Relaxed structures: Pmna PdP2O6(010) on Pm-3m BaZrO3(100)

1 cell of PdP2O6(010) on 3 of BaZrO3(100), with [001] along [010]; the film is strained by +1.1% and +0.3% in the plane and +0.0% along its normal. The learned potential PET-MAD placed the film on the substrate, for up to three pairs of terminations. DFT then relaxed up to 6 Å on each side of the interface, with the rest of the substrate held and the rest of the film rigid, and the same atoms of each slab alone.

The interface (15 Ba, 105 O, 20 P, 10 Pd and 15 Zr atoms), relaxed in r2SCAN+rVV10:
165
Lattice="4.1947 0 0 0 12.5841 0 0 0 60.48" pbc="T T F"
O 2.089 2.092 7.645
O 2.089 6.287 7.645
O 2.089 10.481 7.645
Ba 0.007 0.002 7.795
Ba 0.007 4.197 7.795
Ba 0.007 8.392 7.795
Zr 2.098 2.097 9.686
O 4.193 2.091 9.712
O 2.095 4.192 9.712
Zr 2.098 6.291 9.686
O 4.193 6.285 9.712
O 2.095 8.387 9.712
Zr 2.098 10.486 9.686
O 4.193 10.48 9.712
O 2.095 12.582 9.712
O 2.097 2.096 11.837
O 2.097 6.29 11.837
O 2.097 10.485 11.837
Ba 0 -0.001 11.86
Ba 0 4.194 11.86
Ba 0 8.389 11.86
O 2.097 0 13.927
O 0 2.097 13.927
Zr 2.097 2.097 13.927
O 2.097 4.195 13.927
O 0 6.292 13.927
Zr 2.097 6.292 13.927
O 2.097 8.389 13.927
O 0 10.487 13.927
Zr 2.097 10.487 13.927
Ba 0 0 16.024
O 2.097 2.097 16.024
Ba 0 4.195 16.024
O 2.097 6.292 16.024
Ba 0 8.389 16.024
O 2.097 10.487 16.024
O 2.097 0 18.121
O 0 2.097 18.121
Zr 2.097 2.097 18.121
O 2.097 4.195 18.121
O 0 6.292 18.121
Zr 2.097 6.292 18.121
O 2.097 8.389 18.121
O 0 10.487 18.121
Zr 2.097 10.487 18.121
Ba 0 0 20.219
O 2.097 2.097 20.219
Ba 0 4.195 20.219
O 2.097 6.292 20.219
Ba 0 8.389 20.219
O 2.097 10.487 20.219
O 2.099 0.009 22.301
O 0 2.098 22.315
Zr 2.097 2.098 22.286
O 2.095 4.187 22.301
Zr 2.091 6.295 22.316
O 4.187 6.282 22.3
O 2.097 8.39 22.313
O 0.008 10.498 22.3
Zr 2.103 10.485 22.316
O 2.097 2.099 24.428
Ba 4.186 4.243 24.435
O 2.059 6.246 24.412
O 2.135 10.534 24.412
Ba 0.009 12.538 24.435
Ba 0 8.39 24.454
O 2.097 8.391 26.319
Zr 2.097 2.099 26.391
O 4.152 6.28 26.352
O 0.042 10.502 26.352
O 2.108 0.014 26.451
O 0 2.099 26.497
O 2.086 4.184 26.452
Zr 2.081 6.298 26.479
Zr 2.113 10.483 26.479
O 1.746 6.567 28.681
O 2.446 10.22 28.682
O 4.194 8.396 28.96
P 1.044 7.414 29.67
P 3.148 9.375 29.672
O 2.096 8.394 30.373
O 0.255 6.737 30.767
O 3.933 10.053 30.771
Pd 1.012 5.3 31.902
Pd 3.16 11.481 31.907
O 2.394 0.41 33.014
O 1.761 3.777 33.006
O 2.337 10.089 33.148
O 1.825 6.688 33.155
O 4.174 2.095 33.432
O 4.178 8.389 33.494
P 3.119 1.114 34.118
P 1.035 3.078 34.113
P 1.035 7.419 34.197
P 3.125 9.361 34.195
O 2.077 2.098 34.82
O 2.08 8.391 34.917
O 3.864 0.362 35.176
O 0.291 3.836 35.167
O 0.259 6.675 35.243
O 3.9 10.107 35.239
Pd 1.033 5.241 36.39
Pd 3.126 11.535 36.395
O 2.364 0.377 37.567
O 1.795 3.811 37.555
O 1.793 6.656 37.577
O 2.37 10.111 37.574
O 4.181 2.09 37.928
O 4.185 8.391 37.934
P 3.128 1.114 38.62
P 1.034 3.079 38.614
P 1.035 7.404 38.626
P 3.133 9.37 38.624
O 2.084 2.102 39.311
O 2.087 8.383 39.314
O 3.886 0.369 39.671
O 0.271 3.828 39.658
O 0.27 6.67 39.681
O 3.892 10.115 39.675
Pd 1.033 5.241 40.846
Pd 3.126 11.535 40.851
O 2.364 0.377 42.023
O 1.795 3.811 42.012
O 1.793 6.656 42.033
O 2.37 10.111 42.03
O 4.181 2.09 42.385
O 4.185 8.391 42.391
P 3.128 1.114 43.076
P 1.034 3.079 43.07
P 1.035 7.404 43.082
P 3.133 9.37 43.081
O 2.084 2.102 43.767
O 2.087 8.383 43.77
O 3.886 0.369 44.127
O 0.271 3.828 44.114
O 0.27 6.67 44.137
O 3.892 10.115 44.132
Pd 1.033 5.241 45.302
Pd 3.126 11.535 45.308
O 2.364 0.377 46.48
O 1.795 3.811 46.468
O 1.793 6.656 46.489
O 2.37 10.111 46.486
O 4.176 2.093 46.784
O 4.184 8.389 46.877
P 3.132 1.131 47.514
P 1.025 3.063 47.504
P 1.039 7.395 47.565
P 3.131 9.38 47.561
O 2.078 2.099 48.205
O 2.088 8.387 48.244
O 0.221 3.806 48.531
O 3.939 0.404 48.55
O 0.343 6.677 48.678
O 3.831 10.114 48.66
Pd 1.131 5.121 49.78
Pd 3.08 11.65 49.8
O 1.922 3.579 50.646
O 2.319 0.568 50.752
O 0.015 2.103 51.285
P 1.104 3.113 51.885
P 3.138 1.112 51.957
O 2.114 2.139 52.646
O 0.525 4.204 52.667
O 3.739 0.117 52.834

The strained slab of Pmna PdP2O6(010) alone (60 O, 20 P and 10 Pd atoms), relaxed in r2SCAN+rVV10:
90
Lattice="4.1947 0 0 0 12.5841 0 0 0 38.4" pbc="T T F"
O 1.63 6.388 7.487
O 2.571 10.426 7.526
O 0.007 8.407 7.641
P 1.032 7.402 8.349
P 3.175 9.398 8.368
O 2.102 8.396 9.013
O 0.207 6.887 9.558
O 3.998 9.899 9.587
Pd 0.997 5.382 10.455
Pd 3.186 11.402 10.47
O 2.409 0.405 11.493
O 1.744 3.784 11.479
O 1.819 6.654 11.765
O 2.338 10.124 11.758
O 4.172 2.096 11.94
O 4.172 8.387 12.068
P 3.116 1.108 12.61
P 1.038 3.087 12.6
P 1.02 7.42 12.779
P 3.132 9.36 12.776
O 2.078 2.102 13.303
O 2.077 8.391 13.482
O 3.842 0.35 13.678
O 0.315 3.85 13.667
O 0.237 6.695 13.829
O 3.915 10.091 13.823
Pd 1.032 5.243 14.932
Pd 3.125 11.537 14.937
O 2.363 0.379 16.109
O 1.794 3.814 16.097
O 1.792 6.658 16.118
O 2.369 10.113 16.116
O 4.18 2.093 16.47
O 4.184 8.393 16.476
P 3.127 1.116 17.162
P 1.032 3.081 17.155
P 1.033 7.406 17.167
P 3.132 9.372 17.166
O 2.082 2.104 17.852
O 2.086 8.386 17.855
O 3.885 0.371 18.213
O 0.27 3.83 18.2
O 0.269 6.672 18.222
O 3.891 10.117 18.217
Pd 1.032 5.243 19.388
Pd 3.125 11.537 19.393
O 2.363 0.379 20.565
O 1.794 3.814 20.553
O 1.792 6.658 20.574
O 2.369 10.113 20.572
O 4.18 2.093 20.926
O 4.184 8.393 20.932
P 3.127 1.116 21.618
P 1.032 3.081 21.611
P 1.033 7.406 21.623
P 3.132 9.372 21.622
O 2.082 2.104 22.308
O 2.086 8.386 22.311
O 3.885 0.371 22.669
O 0.27 3.83 22.656
O 0.269 6.672 22.678
O 3.891 10.117 22.673
Pd 1.032 5.243 23.844
Pd 3.125 11.537 23.849
O 2.363 0.379 25.021
O 1.794 3.814 25.009
O 1.792 6.658 25.03
O 2.369 10.113 25.028
O 4.174 2.095 25.325
O 4.183 8.392 25.419
P 1.023 3.065 26.046
P 3.131 1.133 26.056
P 1.038 7.397 26.107
P 3.13 9.383 26.103
O 2.076 2.101 26.747
O 2.087 8.39 26.786
O 3.938 0.406 27.092
O 0.22 3.808 27.072
O 0.342 6.679 27.219
O 3.83 10.116 27.202
Pd 1.129 5.123 28.321
Pd 3.079 11.652 28.341
O 1.921 3.581 29.188
O 2.317 0.57 29.293
O 0.014 2.105 29.827
P 1.102 3.115 30.426
P 3.137 1.114 30.498
O 2.113 2.141 31.188
O 0.523 4.206 31.208
O 3.737 0.119 31.376

The interface (15 Ba, 105 O, 20 P, 10 Pd and 15 Zr atoms), relaxed in r2SCAN+rVV10:
165
Lattice="4.1947 0 0 0 12.5841 0 0 0 60.48" pbc="T T F"
O 0.002 2.095 7.525
O 2.101 4.192 7.526
O 0.002 6.289 7.525
O 2.101 8.387 7.526
O 0.002 10.484 7.525
O 2.101 12.582 7.526
Zr 2.095 2.093 7.552
Zr 2.095 6.288 7.552
Zr 2.095 10.483 7.552
O 2.1 2.096 9.535
Ba 4.193 4.192 9.46
O 2.1 6.29 9.535
Ba 4.193 8.387 9.46
O 2.1 10.485 9.535
Ba 4.193 12.581 9.46
O 2.1 -0.001 11.647
O 0.001 2.095 11.646
O 2.1 4.194 11.647
O 0.001 6.289 11.646
O 2.1 8.388 11.647
O 0.001 10.484 11.646
Zr 2.095 2.096 11.655
Zr 2.095 6.291 11.655
Zr 2.095 10.486 11.655
Ba 0 0 13.73
O 2.097 2.097 13.73
Ba 0 4.195 13.73
O 2.097 6.292 13.73
Ba 0 8.389 13.73
O 2.097 10.487 13.73
O 2.097 0 15.828
O 0 2.097 15.828
Zr 2.097 2.097 15.828
O 2.097 4.195 15.828
O 0 6.292 15.828
Zr 2.097 6.292 15.828
O 2.097 8.389 15.828
O 0 10.487 15.828
Zr 2.097 10.487 15.828
Ba 0 0 17.925
O 2.097 2.097 17.925
Ba 0 4.195 17.925
O 2.097 6.292 17.925
Ba 0 8.389 17.925
O 2.097 10.487 17.925
O 2.097 0 20.022
O 0 2.097 20.022
Zr 2.097 2.097 20.022
O 2.097 4.195 20.022
O 0 6.292 20.022
Zr 2.097 6.292 20.022
O 2.097 8.389 20.022
O 0 10.487 20.022
Zr 2.097 10.487 20.022
Ba 4.188 0.001 22.125
O 2.097 2.116 22.101
Ba 4.187 4.2 22.128
O 2.104 6.276 22.103
Ba 4.19 8.396 22.12
O 2.099 10.507 22.099
O 2.087 8.403 24.139
O 2.079 0.004 24.204
O 4.181 2.109 24.204
O 4.191 6.312 24.211
O 4.19 10.478 24.207
Zr 2.072 2.108 24.264
O 2.082 4.21 24.263
Zr 2.081 6.295 24.265
Zr 2.092 10.501 24.265
Ba 4.184 8.389 26.19
Ba 0 0.043 26.293
O 2.129 2.063 26.266
O 2.165 6.478 26.273
O 2.108 10.425 26.286
Ba 4.045 4.169 26.353
O 1.288 4.363 28.645
O 0.432 0.711 28.88
O 3.02 2.63 29.104
P 1.929 3.618 29.742
P 4.025 1.636 29.855
O 0.91 2.637 30.49
O 2.69 4.363 30.821
O 3.223 1.074 31.015
Pd 1.95 5.765 32.008
Pd 4 12.193 32.085
O 1.228 7.281 33.148
O 0.587 10.652 33.141
O 0.662 0.975 33.319
O 1.167 4.372 33.279
O 3.012 2.683 33.64
O 3.002 8.972 33.569
P 1.956 3.658 34.332
P 1.949 7.987 34.253
P 4.059 9.953 34.252
P 4.061 1.718 34.351
O 0.905 8.97 34.955
O 0.913 2.691 35.065
O 2.693 7.24 35.314
O 3.319 10.716 35.305
O 3.282 0.978 35.396
O 2.73 4.41 35.373
Pd 1.958 5.831 36.537
Pd 4.059 12.121 36.532
O 0.625 0.952 37.718
O 1.202 4.407 37.716
O 1.196 7.257 37.709
O 0.627 10.691 37.697
O 3.017 2.687 38.076
O 3.013 8.97 38.07
P 4.061 1.7 38.767
P 1.965 3.666 38.766
P 1.96 7.994 38.762
P 4.06 9.959 38.755
O 0.919 2.679 39.456
O 0.915 8.982 39.452
O 3.297 0.965 39.822
O 2.724 4.411 39.817
O 2.718 7.249 39.813
O 3.298 10.708 39.8
Pd 1.958 5.831 40.993
Pd 4.059 12.121 40.988
O 0.625 0.952 42.175
O 1.202 4.407 42.172
O 1.196 7.257 42.165
O 0.627 10.691 42.153
O 3.017 2.687 42.532
O 3.013 8.97 42.526
P 4.061 1.7 43.224
P 1.965 3.666 43.222
P 1.96 7.994 43.218
P 4.06 9.959 43.211
O 0.919 2.679 43.912
O 0.915 8.982 43.908
O 3.297 0.965 44.279
O 2.724 4.411 44.273
O 2.718 7.249 44.269
O 3.298 10.708 44.256
Pd 1.958 5.831 45.449
Pd 4.059 12.121 45.444
O 0.625 0.952 46.631
O 1.202 4.407 46.628
O 1.196 7.257 46.621
O 0.627 10.691 46.609
O 3.007 8.973 46.925
O 3.016 2.685 47.019
P 4.051 9.943 47.646
P 4.065 1.691 47.707
P 1.963 3.676 47.703
P 1.964 8.011 47.656
O 0.909 8.979 48.347
O 0.92 2.683 48.386
O 2.771 7.284 48.692
O 3.248 10.686 48.672
O 3.37 0.973 48.819
O 2.663 4.41 48.802
Pd 1.912 5.946 49.942
Pd 4.157 12.001 49.922
O 0.754 10.459 50.788
O 1.15 7.448 50.894
O 3.042 8.983 51.427
P 4.13 9.993 52.027
P 1.97 7.992 52.099
O 0.946 9.019 52.788
O 3.551 11.084 52.809
O 2.57 6.997 52.976
